Relaxed structures from a DFT study of La on Zr's site in a stack of amorphous ZrO2 between TiN(001) electrodes with 5.2 more O per nm²

They can include metastable forms and reference structures, such as a clean host or a free molecule. Learned potentials proposed many of the starting structures, and made any amorphous part.

A periodic cell (LaN65O116Ti65Zr51), relaxed in HSE06:
298
Lattice="10.79 0 0 0 10.79 0 -0.3467 -0.4592 28.3002" pbc="T T T"
Ti 5.8 1.704 0.027
Ti 5.003 5.887 0.042
Ti 6.664 8.302 0.043
N 7.902 2.094 0.134
N 2.906 5.468 0.135
N 0.43 7.177 0.118
Ti 2.448 7.507 0.131
N 6.221 10.393 0.128
N 10.338 0.439 0.161
N 1.271 2.95 0.157
N 5.428 3.763 0.159
N 9.59 4.573 0.174
N 7.071 6.252 0.157
N 8.725 8.742 0.174
Ti 4.157 9.912 0.177
N 3.747 1.276 0.251
N 4.556 7.907 0.26
N 2.096 9.547 0.27
N 3.32 3.365 2.147
N 8.304 0.029 2.184
Ti 10.418 0.396 2.184
N 1.653 0.863 2.178
Ti 3.683 1.305 2.242
N 5.823 1.696 2.168
Ti 7.943 2.143 2.226
N 9.98 2.51 2.159
Ti 1.24 2.875 2.236
Ti 5.424 3.766 2.235
N 7.497 4.17 2.167
Ti 9.572 4.623 2.201
N 0.84 5.021 2.158
N 4.992 5.831 2.175
Ti 7.136 6.223 2.237
N 9.151 6.677 2.151
Ti 0.354 7.149 2.233
N 2.484 7.498 2.182
N 6.659 8.33 2.182
Ti 8.733 8.736 2.205
N 0.002 9.177 2.235
N 4.162 9.989 2.233
Ti 2.865 5.386 2.257
Ti 4.622 7.895 2.279
Ti 2.054 9.646 2.279
Ti 6.233 10.422 2.264
Ti 8.327 0.06 4.324
N 10.387 0.448 4.314
N 3.746 1.276 4.339
Ti 5.874 1.653 4.288
N 7.893 2.101 4.306
Ti 9.93 2.503 4.314
N 1.252 2.945 4.32
Ti 3.349 3.396 4.314
N 5.409 3.767 4.301
Ti 7.471 4.136 4.314
N 9.556 4.591 4.308
Ti 0.865 5.028 4.317
N 2.909 5.423 4.322
Ti 4.937 5.877 4.292
N 7.061 6.256 4.3
Ti 9.165 6.667 4.284
N 0.419 7.09 4.328
Ti 2.488 7.47 4.325
Ti 6.655 8.371 4.284
N 8.728 8.745 4.331
Ti 4.162 9.959 4.305
N 6.242 10.4 4.339
Ti 1.641 0.865 4.385
N 4.574 7.925 4.355
Ti -0.003 9.158 4.369
N 2.075 9.573 4.368
N 8.308 0.03 6.427
Ti 10.397 0.4 6.437
N 5.832 1.707 6.425
Ti 7.923 2.13 6.376
N 9.972 2.518 6.439
Ti 1.248 2.882 6.396
Ti 5.381 3.744 6.357
N 7.483 4.164 6.428
Ti 9.563 4.653 6.422
Ti 2.876 5.422 6.392
N 4.968 5.834 6.403
Ti 7.106 6.242 6.382
N 9.128 6.667 6.432
Ti 0.333 7.102 6.417
Ti 4.647 7.934 6.443
Ti 8.661 8.67 6.441
Ti 2.152 9.628 6.438
Ti 6.184 10.432 6.429
N 1.665 0.852 6.507
Ti 3.745 1.258 6.455
N 3.311 3.355 6.465
N 0.831 5.008 6.461
N 2.491 7.504 6.47
N 6.645 8.33 6.463
N -0.001 9.154 6.502
N 4.177 9.985 6.467
N 10.365 0.447 8.446
N 5.378 3.772 8.427
N 9.546 4.62 8.448
N 2.872 5.439 8.444
N 7.029 6.167 8.354
N 4.58 7.906 8.422
N 6.248 10.498 8.436
N 3.792 1.306 8.47
N 7.913 2.114 8.475
N 0.385 7.073 8.521
N 8.709 8.697 8.479
Ti 1.626 0.835 8.647
N 1.243 2.917 8.575
Ti 7.464 4.171 8.601
N 2.109 9.583 8.626
Ti 8.3 0.066 8.738
Ti 3.351 3.328 8.676
Ti 0.84 5.063 8.745
Ti 4.938 5.788 8.707
Ti 2.509 7.508 8.665
Ti -0.067 9.093 8.684
Ti 5.838 1.799 8.804
Ti 9.939 2.55 8.815
Ti 6.687 8.218 8.979
Ti 9.007 6.625 9.089
Ti 4.45 9.956 9.065
O 7.571 4.192 10.411
O 4.787 5.855 10.428
O 7.489 7.3 10.351
O 5.702 9.035 10.361
O 8.302 -0.092 10.462
O 1.486 0.822 10.489
O 3.28 3.226 10.54
O 2.562 7.687 10.526
O 0.016 9.22 10.531
O 5.964 2.062 10.577
O 10.013 2.616 10.594
O 0.942 4.862 10.566
O 9.471 6.21 10.785
O 3.912 10.522 10.766
Zr 2.078 9.644 11.119
Zr 1.368 2.842 11.256
Zr 7.341 5.757 11.774
Zr 7.9 2.528 11.914
Zr 9.36 9.761 12.043
Zr 3.747 6.673 12.082
Zr 4.611 2.67 12.207
Zr -0.145 5.622 12.324
Zr 5.605 9.86 12.26
O 7.545 8.986 12.409
O 6.26 4.007 12.502
O 9.202 0.969 12.558
O 8.902 4.444 12.616
O 5.697 6.542 12.62
O 3.799 8.701 12.598
O 2.652 1.854 12.66
O 6.147 0.995 12.758
O 0.994 3.936 12.927
O 3.679 4.64 12.911
O 1.069 9.869 12.872
O 1.655 6.587 12.983
O 9.977 7.731 12.95
O 4.141 -0.011 13.949
O 7.931 2.61 13.935
O 7.633 6.193 14.039
Zr 2.137 0.582 14.211
O 4.862 2.776 14.21
O 3.934 6.751 14.243
Zr 0.752 8.107 14.206
O 9.184 9.785 14.194
Zr 5.305 5.035 14.283
O 6.048 9.164 14.284
Zr 7.866 8.233 14.449
Zr 2.183 4.977 14.472
O 10.433 5.536 14.492
Zr 9.135 1.047 14.645
O 0.366 1.4 14.669
Zr 8.613 4.392 14.803
Zr 4.116 8.775 14.858
Zr 5.526 1.084 15.086
O 2.148 9.401 15.12
O 1.734 6.673 15.606
O 3.853 4.759 15.721
O 6.582 4.401 15.836
O 7.399 0.833 15.888
O 10.493 8.094 15.916
O 2.535 1.48 15.966
O 9.44 2.773 15.95
O 1.119 4.134 16.114
O 4.697 10.375 16.439
O 9.796 0.131 16.529
O 4.781 7.835 16.518
O 7.464 8.089 16.489
Zr 0.607 2.244 16.649
O 8.922 5.481 16.554
Zr 0.06 6.028 16.623
O 4.965 2.084 16.792
La 3.254 6.424 17.5
Zr 5.668 3.743 17.576
Zr 0.06 9.4 17.558
Zr 8.439 1.036 17.736
O 1.201 0.328 17.779
Zr 5.712 9.082 17.816
Zr 3.411 0.991 17.869
Zr 8.045 6.654 17.928
O 9.949 7.484 18.235
O 10.072 2.177 18.436
O 1.113 5.79 18.357
O 1.973 2.531 18.498
O 7.311 2.767 18.462
O 4.071 4.567 18.54
O 1.802 8.64 18.493
O 6.978 -0.105 18.558
O 6.537 5.502 18.727
O 4.469 10.273 18.995
O 9.716 10.321 19.039
O 4.535 7.744 19.123
O 7.154 8.074 19.154
O 4.491 2.104 19.256
O 9.154 5.352 19.3
Zr 0.501 1.11 19.676
O 2.392 0.313 19.96
Zr 2.996 3.605 19.971
Zr 0.045 6.515 19.976
Zr 3.049 9.044 20.033
Zr 8.137 3.791 20.099
Zr 5.949 0.884 20.25
Zr 5.909 6.756 20.476
Zr 8.26 9.384 20.569
O 8.07 0.712 20.789
O 10.058 8.243 20.802
O 6.451 2.738 21.043
O 1.752 5.05 21.017
O 1.693 7.615 21.004
O 1.322 2.52 21.066
O 6.258 9.757 21.085
O 9.508 2.933 21.296
O 4.528 5.31 21.267
O 7.196 5.099 21.354
O 0.27 0.21 21.632
O 7.407 7.562 21.596
O 3.699 2.934 21.7
O 10.07 5.592 21.701
O 4.41 7.811 21.676
O 4.66 0.623 21.855
Zr 2.646 1.079 21.991
O 2.753 9.753 22.029
Zr 2.873 6.29 22.306
Zr 5.535 3.833 22.445
Zr 0.333 4.004 22.367
Zr 0.541 8.91 22.371
Zr 9.109 1.141 22.536
O 8.904 9.763 22.507
Zr 5.016 9.563 22.709
Zr 8.281 6.205 22.839
O 1.945 7.689 23.541
O 7.813 2.339 23.57
O 9.992 7.659 23.642
O 10.465 2.488 23.712
O 1.568 5.037 23.722
O 6.675 5.125 23.781
O 2.158 1.715 23.853
O 4.012 5.696 23.966
O 6.61 9.901 24.036
O 4.882 2.875 24.066
O 9.535 4.964 24.132
O 1.102 10.006 24.104
O 7.514 7.407 24.324
O 4.013 -0.21 24.42
O 4.607 8.228 24.442
O 9.486 0.264 24.454
Zr 8.589 9.205 24.527
Zr 0.51 0.999 25.009
Zr 8.704 3.289 24.979
Zr 5.697 6.529 24.953
Zr 2.548 8.93 25.024
Zr 3.806 1.76 25.173
Zr -0.29 6.477 25.383
Zr 2.707 5.179 25.538
Zr 5.629 9.829 25.833
O 9.946 8.329 26.097
O 1.953 7.1 26.165
O 9.853 2.148 26.343
O 0.684 4.808 26.339
O 2.043 1.181 26.372
O 3.153 3.388 26.351
O 7.29 3.636 26.382
O 7.732 10.113 26.378
O 5.291 1.023 26.457
O 4.575 5.642 26.453
O 8.932 5.975 26.473
O 6.154 7.9 26.515
O 3.728 9.407 26.644
O 0.732 10.084 26.606
Ti -0.258 8.894 27.803
Ti 1.435 0.406 27.999
Ti 7.137 3.687 28.125
Ti 7.921 -0.44 28.169
Ti 9.658 2.086 28.195
Ti 2.954 2.963 28.249
Ti 0.519 4.544 28.181
Ti 8.817 6.234 28.234

A periodic cell (N65O116Ti65Zr52), relaxed in HSE06:
298
Lattice="10.79 0 0 0 10.79 0 -0.3467 -0.4592 28.3002" pbc="T T T"
Ti 5.826 1.693 0.023
Ti 5.021 5.888 0.047
Ti 6.679 8.303 0.041
N 10.378 0.423 0.137
N 7.919 2.087 0.126
N 2.92 5.465 0.132
N 0.441 7.176 0.119
Ti 2.465 7.503 0.144
N 6.237 10.389 0.122
N 3.752 1.269 0.244
N 1.288 2.944 0.154
N 5.445 3.758 0.163
N 9.604 4.565 0.173
N 7.086 6.246 0.156
N 8.743 8.734 0.164
Ti 4.173 9.904 0.183
N 4.574 7.901 0.26
N 2.116 9.542 0.28
N 9.168 6.671 2.149
N 8.327 0.024 2.174
Ti 10.44 0.388 2.179
N 1.672 0.857 2.183
Ti 3.699 1.301 2.237
N 5.841 1.689 2.164
Ti 7.961 2.133 2.223
N 9.999 2.503 2.154
Ti 1.257 2.867 2.234
N 3.338 3.359 2.151
Ti 5.447 3.763 2.233
N 7.515 4.163 2.169
Ti 9.588 4.616 2.199
N 0.857 5.015 2.159
N 5.01 5.826 2.177
Ti 7.153 6.222 2.236
Ti 0.369 7.145 2.234
N 2.502 7.494 2.186
N 6.679 8.325 2.177
Ti 8.752 8.733 2.202
N 0.021 9.171 2.235
N 4.181 9.986 2.234
Ti 2.884 5.381 2.26
Ti 4.642 7.889 2.281
Ti 2.073 9.642 2.283
Ti 6.254 10.414 2.26
Ti 8.346 0.058 4.322
N 10.408 0.444 4.308
N 3.767 1.27 4.344
Ti 5.894 1.647 4.287
N 7.913 2.095 4.303
Ti 9.95 2.499 4.311
N 1.273 2.939 4.324
Ti 3.37 3.387 4.317
N 5.429 3.761 4.304
Ti 7.491 4.128 4.321
N 9.575 4.585 4.306
Ti 0.887 5.025 4.321
N 2.931 5.418 4.326
Ti 4.959 5.871 4.295
N 7.081 6.251 4.301
Ti 9.184 6.66 4.282
N 0.438 7.084 4.325
Ti 2.508 7.466 4.327
Ti 6.673 8.37 4.279
N 8.749 8.74 4.324
Ti 4.181 9.958 4.304
N 6.262 10.396 4.338
Ti 1.663 0.859 4.391
N 4.595 7.921 4.356
Ti 0.019 9.153 4.372
N 2.095 9.569 4.37
N 8.328 0.026 6.427
Ti 10.421 0.41 6.429
N 5.856 1.699 6.429
Ti 7.94 2.123 6.372
N 9.992 2.512 6.445
Ti 1.274 2.879 6.406
Ti 5.406 3.736 6.363
N 7.502 4.162 6.437
Ti 9.584 4.639 6.423
Ti 2.908 5.415 6.394
N 4.994 5.83 6.412
Ti 7.122 6.242 6.384
N 9.148 6.661 6.437
Ti 0.356 7.092 6.409
Ti 4.67 7.931 6.441
Ti 8.676 8.67 6.431
Ti 2.175 9.63 6.44
Ti 6.202 10.425 6.432
N 1.69 0.851 6.513
Ti 3.772 1.255 6.475
N 3.338 3.348 6.478
N 0.856 5.002 6.469
N 2.515 7.501 6.471
N 6.665 8.329 6.456
N 0.02 9.151 6.494
N 4.196 9.984 6.469
N 10.386 0.457 8.444
N 5.411 3.762 8.448
N 9.569 4.599 8.431
N 2.907 5.432 8.448
N 7.056 6.181 8.367
N 4.61 7.91 8.425
N 6.263 10.476 8.445
N 3.829 1.303 8.487
N 7.939 2.113 8.491
N 0.406 7.066 8.504
N 8.727 8.692 8.453
N 1.262 2.915 8.594
Ti 7.48 4.164 8.582
Ti 2.534 7.5 8.649
Ti -0.038 9.082 8.639
N 2.125 9.591 8.634
Ti 8.33 0.052 8.704
Ti 1.614 0.839 8.651
Ti 3.406 3.321 8.678
Ti 0.875 5.063 8.71
Ti 4.966 5.797 8.704
Ti 5.894 1.789 8.849
Ti 9.94 2.553 8.812
Ti 9.02 6.637 9.027
Ti 6.694 8.249 8.997
Ti 4.452 9.958 9.077
O 8.308 -0.154 10.428
O 7.606 4.224 10.43
O 4.86 5.85 10.444
O 7.541 7.362 10.377
O 5.682 9.041 10.39
O 1.479 0.844 10.504
O 2.588 7.679 10.515
O 0.01 9.204 10.495
O 6.076 2.049 10.639
O 9.975 2.648 10.642
O 3.332 3.213 10.565
O 1.004 4.871 10.563
O 9.49 6.149 10.695
O 3.88 10.501 10.806
Zr 2.034 9.626 11.097
Zr 1.424 2.858 11.262
Zr 8.037 2.599 11.837
Zr 7.363 5.792 11.756
Zr 9.322 9.71 11.981
Zr 3.768 6.655 12.054
Zr -0.094 5.686 12.224
Zr 4.661 2.676 12.252
Zr 5.488 9.839 12.299
O 9.163 0.878 12.546
O 6.298 4.044 12.534
O 7.455 9.052 12.488
O 3.755 8.652 12.649
O 2.648 1.881 12.693
O 8.961 4.573 12.693
O 5.718 6.583 12.652
O 9.924 7.691 12.758
O 0.982 9.885 12.829
O 5.938 0.972 12.873
O 0.997 4.022 12.947
O 3.684 4.639 12.954
O 1.706 6.701 12.95
O 8.022 2.601 13.848
O 4.011 -0.068 14.023
O 7.594 6.205 14.116
Zr 2.056 0.572 14.19
Zr 0.523 8.139 14.162
O 9.263 9.629 14.206
O 4.848 2.857 14.282
Zr 5.356 5.067 14.287
O 3.897 6.634 14.252
O 5.894 9.104 14.345
Zr 2.105 5.129 14.413
Zr 7.704 8.236 14.445
O 0.002 5.903 14.496
Zr 9.102 0.983 14.622
O 0.302 1.431 14.659
Zr 8.556 4.344 14.855
Zr 3.93 8.713 14.896
Zr 5.422 1.058 15.097
O 2.007 9.383 15.079
O 7.334 0.804 15.811
O 6.706 4.3 15.78
O 2.027 6.668 15.904
O 2.477 1.459 15.965
O 9.385 2.752 15.954
O 10.568 8.085 16.006
O 1.117 4.164 16.067
O 4.237 4.96 16.142
O 9.738 0.121 16.515
O 9.053 5.526 16.495
O 7.341 8.043 16.51
O 4.629 10.311 16.472
Zr 0.565 2.265 16.639
O 4.535 7.748 16.592
Zr 0.204 6.104 16.704
O 4.897 2.078 16.803
Zr 5.535 3.811 17.508
Zr 3.352 6.333 17.503
Zr 0.04 9.435 17.59
Zr 8.367 1.033 17.713
O 1.137 0.39 17.779
Zr 5.643 9.022 17.807
Zr 3.34 0.989 17.894
Zr 8.077 6.604 17.91
O 9.989 7.438 18.261
O 10.005 2.181 18.429
O 7.254 2.729 18.42
O 1.414 5.928 18.383
O 6.921 -0.15 18.514
O 1.926 2.592 18.481
O 1.743 8.733 18.523
O 4.005 4.75 18.618
O 6.579 5.423 18.664
O 4.389 7.577 19.05
O 4.438 10.229 19.022
O 9.657 10.314 19.039
O 7.095 8.007 19.138
O 4.431 2.161 19.229
O 9.23 5.29 19.238
Zr 0.447 1.155 19.692
O 2.36 0.363 19.935
Zr 2.937 3.641 19.984
Zr 8.113 3.765 20.02
Zr 0.077 6.53 20.008
Zr 3.006 9.034 20.033
Zr 5.921 0.891 20.222
Zr 5.869 6.702 20.468
Zr 8.213 9.374 20.563
O 8.03 0.711 20.757
O 10.02 8.213 20.798
O 6.429 2.734 21.015
O 1.709 5.075 21.045
O 1.657 7.628 21.026
O 1.29 2.552 21.064
O 6.234 9.774 21.067
O 9.475 2.929 21.267
O 7.188 5.105 21.282
O 4.508 5.31 21.317
O 0.228 0.229 21.61
O 7.326 7.564 21.6
O 4.384 7.832 21.622
O 3.668 2.944 21.683
O 10.033 5.608 21.683
O 4.64 0.636 21.838
Zr 2.626 1.096 21.981
O 2.718 9.774 21.994
Zr 2.848 6.307 22.343
Zr 5.527 3.808 22.442
Zr 0.281 4.029 22.387
Zr 0.509 8.926 22.375
Zr 9.066 1.149 22.516
O 8.878 9.762 22.482
Zr 4.991 9.567 22.701
Zr 8.248 6.21 22.811
O 1.935 7.733 23.548
O 7.781 2.357 23.555
O 9.98 7.664 23.62
O 10.434 2.488 23.692
O 1.517 5.078 23.739
O 6.637 5.144 23.73
O 2.137 1.736 23.84
O 3.971 5.704 23.986
O 6.595 9.902 24.016
O 4.858 2.865 24.052
O 9.511 4.951 24.098
O 1.069 10.033 24.074
O 7.512 7.399 24.32
O 3.981 -0.215 24.406
O 9.458 0.271 24.429
O 4.606 8.227 24.426
Zr 8.576 9.201 24.524
Zr 5.677 6.541 24.949
Zr 0.486 1.014 24.988
Zr 8.688 3.284 24.98
Zr 2.483 8.962 25.073
Zr 3.789 1.752 25.178
Zr -0.291 6.466 25.361
Zr 2.699 5.173 25.57
Zr 5.622 9.822 25.822
O 9.943 8.314 26.078
O 1.945 7.102 26.164
O 2.021 1.158 26.341
O 9.853 2.146 26.329
O 0.684 4.804 26.34
O 5.289 1.016 26.445
O 3.151 3.369 26.36
O 7.282 3.637 26.374
O 7.732 10.102 26.361
O 4.576 5.637 26.453
O 8.946 5.952 26.465
O 6.154 7.897 26.507
O 3.735 9.404 26.641
O 0.803 10.004 26.576
Ti -0.242 8.861 27.801
Ti 1.451 0.376 27.982
Ti 7.148 3.678 28.127
Ti 7.941 -0.451 28.157
Ti 9.676 2.078 28.196
Ti 0.53 4.541 28.189
Ti 8.831 6.228 28.229
Ti 2.967 2.963 28.276
